Relaxed structures: Cmcm Hf3AlN(001) on P-4m2 AlGaAs2(112) [zincblende (110)]

5 cells of Hf3AlN(001) on 2 of AlGaAs2(112), with [5-10] along [20-1]; the film is strained by −0.2% and −2.8% in the plane and +1.6% along its normal. The learned potential PET-MAD placed the film on the substrate, for up to three pairs of terminations. DFT then relaxed up to 6 Å on each side of the interface, with the rest of the substrate held and the rest of the film rigid, and the same atoms of each slab alone.

The interface (37 Al, 44 As, 22 Ga, 45 Hf and 15 N atoms), relaxed in r2SCAN+rVV10:
163
Lattice="5.6511 8.0066 0 -5.6511 8.0066 0 0 0 48" pbc="T T F"
As -1.579 5.956 6.941
As 4.072 5.956 6.941
As -1.607 9.968 6.932
As 4.044 9.968 6.932
Ga -0.419 3.949 7.617
Al -0.419 7.971 7.606
Al 5.232 7.971 7.606
Ga -0.419 11.956 7.617
Al -2.811 5.964 9.065
Al 2.84 5.964 9.065
Ga -2.812 9.955 9.09
Ga 2.84 9.955 9.09
As 1.424 3.96 9.19
As -4.234 7.957 9.176
As 1.417 7.957 9.176
As 1.424 11.967 9.19
As -1.446 5.951 11.138
As -1.446 13.958 11.138
Al -0.01 3.962 11.186
Ga -0.021 7.954 11.184
As -1.431 9.97 11.158
As 4.22 9.97 11.158
Al -0.01 11.969 11.186
Ga -0.021 15.961 11.184
As 1.413 3.95 13.164
Ga -2.825 5.953 13.166
Ga 2.825 5.953 13.166
As -4.238 7.957 13.168
As 1.413 7.957 13.168
Al -2.825 9.957 13.166
Al 2.826 9.957 13.166
As 1.413 11.956 13.164
Ga 0 3.959 15.168
As -1.413 5.963 15.17
Al 0 7.962 15.168
As -1.413 9.962 15.166
As 4.238 9.962 15.166
Ga 0 11.966 15.168
As -1.413 13.969 15.17
Al 0 15.969 15.168
As 1.413 3.969 17.172
Al -2.825 5.968 17.169
Al 2.825 5.968 17.169
As -4.238 7.968 17.167
As 1.413 7.968 17.167
Ga -2.825 9.971 17.169
Ga 2.825 9.971 17.169
As 1.413 11.975 17.172
Al 0 3.974 19.171
As -1.413 5.973 19.169
Ga 0 7.977 19.171
As -1.413 9.981 19.173
As 4.238 9.981 19.173
Al 0 11.98 19.171
As -1.413 13.98 19.169
Ga 0 15.984 19.171
As 1.413 3.979 21.171
Ga -2.825 5.983 21.173
Ga 2.825 5.983 21.173
As -4.238 7.987 21.175
As 1.413 7.987 21.175
Al -2.825 9.986 21.173
Al 2.825 9.986 21.173
As 1.413 11.986 21.171
As -1.347 13.983 23.077
Ga -0.011 3.968 23.179
As -1.42 5.978 23.183
Al -5.622 7.984 23.217
Al -0.002 7.978 23.189
As -1.4 9.972 23.15
As 4.249 9.972 23.156
Ga 0.032 11.966 23.218
Al 2.803 5.981 24.945
As 1.495 3.954 25.129
Ga -2.827 9.912 25.124
Ga 2.838 10.018 25.143
Al -2.812 5.969 25.199
As 1.469 7.992 25.171
As -4.26 7.946 25.296
As 1.415 11.986 25.281
As -1.436 13.964 26.83
As -1.28 2.127 27.035
As -1.317 9.813 27.022
As -1.251 5.946 27.092
Al 0.306 3.999 27.249
Ga 0.344 7.94 27.348
Al -0.006 11.994 27.326
Ga -5.574 7.906 27.429
Hf -1.737 4.299 29.281
Hf -1.74 7.568 29.271
Hf 4.032 5.923 29.384
Hf 3.949 9.12 29.409
Hf -1.699 10.745 29.428
N 2.592 4.354 29.794
N -3.144 5.933 29.778
N 2.59 7.499 29.788
N -3.151 9.154 29.792
N 2.503 10.71 29.781
Hf 1.105 5.921 29.986
Hf 1.08 2.745 30.102
Hf 1.079 9.121 30.088
Hf -4.554 7.533 30.168
Hf 1.094 12.328 30.165
Al -0.343 4.351 31.922
Al -0.339 7.506 31.914
Al -0.348 1.132 31.969
Hf 2.977 4.317 32.02
Hf -2.657 5.929 32.016
Hf 2.974 7.541 32.011
Hf -2.659 9.124 32.018
Al -0.342 10.723 31.973
Hf 2.991 10.737 32.016
Al -0.353 13.934 31.984
Hf 1.018 2.727 33.849
Hf 1.02 5.928 33.858
Hf -4.625 7.53 33.858
Hf 1.019 9.128 33.851
Hf 1.027 12.333 33.86
N 2.495 4.326 34.22
N -3.156 5.928 34.22
N 2.495 7.529 34.22
N -3.156 9.13 34.22
N 2.495 10.731 34.22
Hf -1.688 4.327 34.558
Hf 3.963 5.929 34.558
Hf -1.688 7.53 34.558
Hf 3.963 9.131 34.558
Hf -1.688 10.733 34.558
Al -0.283 2.727 36.448
Al -0.283 5.93 36.448
Al -0.283 9.133 36.448
Al -0.283 12.335 36.448
Al -0.283 15.538 36.448
Hf 2.076 4.329 36.459
Hf -3.575 5.93 36.459
Hf 2.076 7.532 36.459
Hf -3.575 9.133 36.459
Hf 2.076 10.734 36.459
Hf -1.67 4.329 38.35
Hf 3.981 5.931 38.35
Hf -1.67 7.532 38.35
Hf 3.981 9.133 38.35
Hf -1.67 10.735 38.35
N 2.512 4.329 38.659
N -3.139 5.931 38.659
N 2.512 7.532 38.659
N -3.139 9.133 38.659
N 2.512 10.735 38.659
Hf 1.031 2.727 39.043
Hf 1.031 5.93 39.043
Hf -4.62 7.531 39.043
Hf 1.031 9.132 39.043
Hf 1.031 12.335 39.043
Hf 2.977 4.326 40.819
Hf -2.674 5.928 40.819
Hf 2.977 7.529 40.819
Hf -2.674 9.13 40.819
Hf 2.977 10.732 40.819
Al -0.27 1.123 41.064
Al -0.27 4.326 41.064
Al -0.27 7.528 41.064
Al -0.27 10.731 41.064
Al -0.27 13.934 41.064

The strained slab of Cmcm Hf3AlN(001) alone (15 Al, 45 Hf and 15 N atoms), relaxed in r2SCAN+rVV10:
75
Lattice="5.6511 8.0066 0 -5.6511 8.0066 0 0 0 25.6" pbc="T T F"
Hf -1.613 4.316 6.998
Hf 4.038 5.918 6.998
Hf -1.613 7.519 6.998
Hf 4.038 9.12 6.998
Hf -1.613 10.722 6.998
N 2.589 4.316 7.162
N -3.062 5.918 7.163
N 2.589 7.519 7.163
N -3.062 9.12 7.162
N 2.589 10.722 7.162
Hf 1.106 2.715 7.619
Hf 1.106 5.918 7.619
Hf -4.545 7.519 7.619
Hf 1.107 9.12 7.619
Hf 1.106 12.323 7.619
Al -0.304 1.114 9.504
Al -0.304 4.316 9.504
Hf 2.988 4.316 9.513
Hf -2.663 5.918 9.513
Al -0.304 7.519 9.504
Hf 2.988 7.519 9.513
Hf -2.663 9.12 9.513
Al -0.304 10.722 9.504
Hf 2.988 10.722 9.513
Al -0.304 13.924 9.504
Hf 1.055 2.715 11.405
Hf 1.055 5.918 11.405
Hf -4.596 7.519 11.405
Hf 1.055 9.12 11.405
Hf 1.055 12.323 11.405
N 2.527 4.316 11.745
N -3.124 5.917 11.745
N 2.527 7.518 11.745
N -3.124 9.12 11.745
N 2.527 10.721 11.745
Hf -1.657 4.317 12.083
Hf 3.994 5.918 12.083
Hf -1.657 7.52 12.083
Hf 3.994 9.121 12.083
Hf -1.657 10.722 12.083
Al -0.251 2.717 13.973
Hf 2.108 4.319 13.985
Hf -3.543 5.92 13.985
Al -0.251 5.92 13.973
Hf 2.108 7.521 13.985
Hf -3.543 9.123 13.985
Al -0.251 9.122 13.973
Hf 2.108 10.724 13.985
Al -0.251 12.325 13.973
Al -0.251 15.527 13.973
Hf -1.638 4.319 15.876
Hf 4.013 5.92 15.876
Hf -1.638 7.521 15.876
Hf 4.013 9.123 15.876
Hf -1.638 10.724 15.876
N 2.544 4.319 16.185
N -3.107 5.92 16.185
N 2.544 7.521 16.185
N -3.108 9.123 16.185
N 2.544 10.724 16.185
Hf 1.063 2.717 16.568
Hf 1.063 5.919 16.568
Hf -4.588 7.521 16.568
Hf 1.063 9.122 16.568
Hf 1.063 12.325 16.568
Hf 3.009 4.316 18.344
Hf -2.643 5.917 18.344
Hf 3.008 7.519 18.344
Hf -2.643 9.12 18.344
Hf 3.008 10.721 18.344
Al -0.238 1.113 18.59
Al -0.238 4.315 18.59
Al -0.238 7.518 18.59
Al -0.238 10.72 18.59
Al -0.238 13.923 18.59

The interface (37 Al, 44 As, 22 Ga, 45 Hf and 15 N atoms), relaxed in r2SCAN+rVV10:
163
Lattice="5.6511 8.0066 0 -5.6511 8.0066 0 0 0 48" pbc="T T F"
As -1.579 5.956 6.986
As 4.072 5.956 6.986
As -1.607 9.968 6.977
As 4.044 9.968 6.977
Ga -0.419 3.949 7.662
Al -0.419 7.971 7.651
Al 5.232 7.971 7.651
Ga -0.419 11.956 7.662
Al -2.811 5.964 9.11
Al 2.84 5.964 9.11
Ga -2.812 9.955 9.135
Ga 2.84 9.955 9.135
As 1.424 3.96 9.235
As -4.234 7.957 9.221
As 1.417 7.957 9.221
As 1.424 11.967 9.235
Al -0.01 3.962 11.231
As -1.446 5.951 11.183
Ga -0.021 7.954 11.229
As -1.431 9.97 11.203
As 4.22 9.97 11.203
Al -0.01 11.969 11.231
As -1.446 13.958 11.183
Ga -0.021 15.961 11.229
As 1.413 3.95 13.209
Ga -2.825 5.953 13.211
Ga 2.825 5.953 13.211
As -4.238 7.957 13.213
As 1.413 7.957 13.213
Al -2.825 9.957 13.211
Al 2.826 9.957 13.211
As 1.413 11.956 13.209
Ga 0 3.959 15.213
As -1.413 5.963 15.215
Al 0 7.962 15.213
As -1.413 9.962 15.211
As 4.238 9.962 15.211
Ga 0 11.966 15.213
As -1.413 13.969 15.215
Al 0 15.969 15.213
As 1.413 3.969 17.216
Al -2.825 5.968 17.214
Al 2.825 5.968 17.214
As -4.238 7.968 17.212
As 1.413 7.968 17.212
Ga -2.825 9.971 17.214
Ga 2.825 9.971 17.214
As 1.413 11.975 17.216
Al 0 3.974 19.216
As -1.413 5.973 19.214
Ga 0 7.977 19.216
As -1.413 9.981 19.218
As 4.238 9.981 19.218
Al 0 11.98 19.216
As -1.413 13.98 19.214
Ga 0 15.984 19.216
As 1.413 3.979 21.216
Ga -2.825 5.983 21.218
Ga 2.825 5.983 21.218
As -4.238 7.987 21.22
As 1.413 7.987 21.22
Al -2.825 9.986 21.218
Al 2.825 9.986 21.218
As 1.413 11.986 21.216
As -1.361 1.972 23.154
Ga 0.021 3.989 23.234
As -1.417 5.983 23.216
Al -0.032 7.982 23.193
As -1.442 9.979 23.249
Ga -0.038 11.982 23.184
As -1.422 13.986 23.223
Al 0.017 15.973 23.235
Ga 2.796 9.966 25.043
As 1.454 7.946 25.134
As 1.479 12 25.099
Al 2.828 5.934 25.228
Al -2.823 6.019 25.214
As 1.397 3.956 25.27
As -4.258 8.002 25.274
Ga -2.807 9.983 25.311
As 4.002 9.973 27.1
Al -0.078 3.917 27.224
As -1.478 6.077 27.217
Ga 0.285 7.941 27.233
Al 0.25 12.011 27.154
As -1.436 13.85 27.214
Ga 0.007 0.039 27.291
As -1.294 10.008 27.272
Al 1.296 3.659 29.524
Al -4.336 8.379 29.528
Hf -1.091 2.025 29.65
Al 1.297 6.878 29.56
Hf -1.19 8.411 29.574
Al 1.331 10.068 29.595
Hf -1.206 11.63 29.585
Al 1.305 13.108 29.564
Hf -1.153 5.184 29.683
Hf 4.51 6.824 29.669
Hf 2.581 5.231 31.516
Hf -3.071 6.799 31.52
Hf -3.077 10.017 31.48
Hf 2.619 8.431 31.564
Hf 2.626 11.605 31.591
N -1.589 8.42 31.811
N -1.591 11.615 31.817
N -1.575 5.228 31.886
N 4.075 6.806 31.873
N 4.101 10.014 31.884
Hf -0.116 6.842 32.147
Hf -0.117 10.018 32.123
Hf -0.102 0.394 32.166
Hf -0.104 3.625 32.178
Hf -0.119 13.198 32.154
Al 1.285 2.01 34.077
Hf -2.01 5.217 34.103
Al 1.279 5.22 34.082
Al -4.372 6.811 34.081
Hf 3.639 6.815 34.098
Hf -2.012 8.422 34.077
Al 1.271 8.424 34.081
Hf 3.652 10.015 34.109
Hf -2.015 11.613 34.076
Al 1.269 11.611 34.087
Hf -0.098 0.41 35.996
Hf -0.098 3.613 35.996
Hf -0.098 6.815 35.996
Hf -0.098 10.018 35.996
Hf -0.098 13.22 35.996
N -1.565 5.213 36.331
N 4.086 6.814 36.331
N -1.565 8.416 36.331
N 4.086 10.017 36.331
N -1.565 11.618 36.331
Hf 2.614 5.215 36.65
Hf -3.037 6.816 36.65
Hf 2.614 8.417 36.65
Hf -3.037 10.018 36.65
Hf 2.614 11.62 36.65
Hf -1.15 2.011 38.569
Al 1.25 3.612 38.577
Hf -1.15 5.214 38.569
Al 1.25 6.815 38.577
Hf 4.502 6.815 38.569
Al -4.401 8.416 38.577
Hf -1.15 8.417 38.569
Al 1.25 10.017 38.577
Hf -1.15 11.619 38.569
Al 1.25 13.22 38.577
Hf 2.644 5.215 40.497
Hf -3.007 6.817 40.497
Hf 2.644 8.418 40.497
Hf -3.007 10.019 40.497
Hf 2.644 11.621 40.497
N -1.514 5.215 40.934
N 4.137 6.816 40.934
N -1.514 8.418 40.934
N 4.137 10.019 40.934
N -1.514 11.62 40.934
Hf -0.079 0.408 41.065
Hf -0.078 3.61 41.065
Hf -0.079 6.813 41.065
Hf -0.078 10.015 41.065
Hf -0.079 13.218 41.065

The strained slab of Cmcm Hf3AlN(001) alone (15 Al, 45 Hf and 15 N atoms), relaxed in r2SCAN+rVV10:
75
Lattice="5.6511 8.0066 0 -5.6511 8.0066 0 0 0 25.6" pbc="T T F"
Al 1.204 3.611 7.03
Al 1.204 6.814 7.029
Al -4.447 8.415 7.029
Al 1.204 10.016 7.029
Al 1.204 13.219 7.029
Hf -1.183 2.01 7.258
Hf -1.183 5.212 7.258
Hf 4.469 6.814 7.258
Hf -1.183 8.415 7.258
Hf -1.183 11.617 7.258
Hf 2.555 5.212 9.023
Hf -3.096 6.814 9.023
Hf 2.555 8.415 9.023
Hf -3.096 10.016 9.023
Hf 2.555 11.617 9.023
N -1.598 5.212 9.402
N 4.053 6.813 9.402
N -1.598 8.415 9.402
N 4.053 10.016 9.402
N -1.598 11.617 9.402
Hf -0.13 0.408 9.74
Hf -0.13 3.611 9.74
Hf -0.13 6.813 9.74
Hf -0.13 10.016 9.739
Hf -0.13 13.219 9.739
Al 1.27 2.01 11.622
Hf -2.033 5.212 11.617
Al 1.271 5.212 11.622
Al -4.381 6.813 11.622
Hf 3.618 6.813 11.617
Hf -2.033 8.415 11.617
Al 1.27 8.415 11.622
Hf 3.618 10.016 11.617
Hf -2.033 11.617 11.617
Al 1.27 11.617 11.622
Hf -0.127 0.408 13.524
Hf -0.127 3.611 13.524
Hf -0.127 6.813 13.524
Hf -0.127 10.016 13.524
Hf -0.127 13.219 13.524
N -1.595 5.211 13.859
N 4.056 6.813 13.859
N -1.595 8.414 13.859
N 4.056 10.015 13.859
N -1.595 11.617 13.859
Hf 2.585 5.213 14.178
Hf -3.066 6.814 14.178
Hf 2.585 8.415 14.178
Hf -3.066 10.017 14.178
Hf 2.585 11.618 14.178
Hf -1.179 2.01 16.097
Al 1.22 3.61 16.105
Hf -1.179 5.212 16.097
Al 1.22 6.813 16.105
Hf 4.472 6.814 16.097
Al -4.431 8.414 16.105
Hf -1.179 8.415 16.097
Al 1.22 10.016 16.105
Hf -1.179 11.617 16.097
Al 1.22 13.218 16.105
Hf 2.614 5.214 18.025
Hf -3.037 6.815 18.025
Hf 2.614 8.416 18.025
Hf -3.037 10.018 18.025
Hf 2.614 11.619 18.025
N -1.543 5.213 18.462
N 4.108 6.815 18.462
N -1.543 8.416 18.462
N 4.108 10.017 18.462
N -1.543 11.619 18.462
Hf -0.108 0.406 18.593
Hf -0.108 3.608 18.593
Hf -0.108 6.811 18.593
Hf -0.108 10.014 18.593
Hf -0.108 13.216 18.593
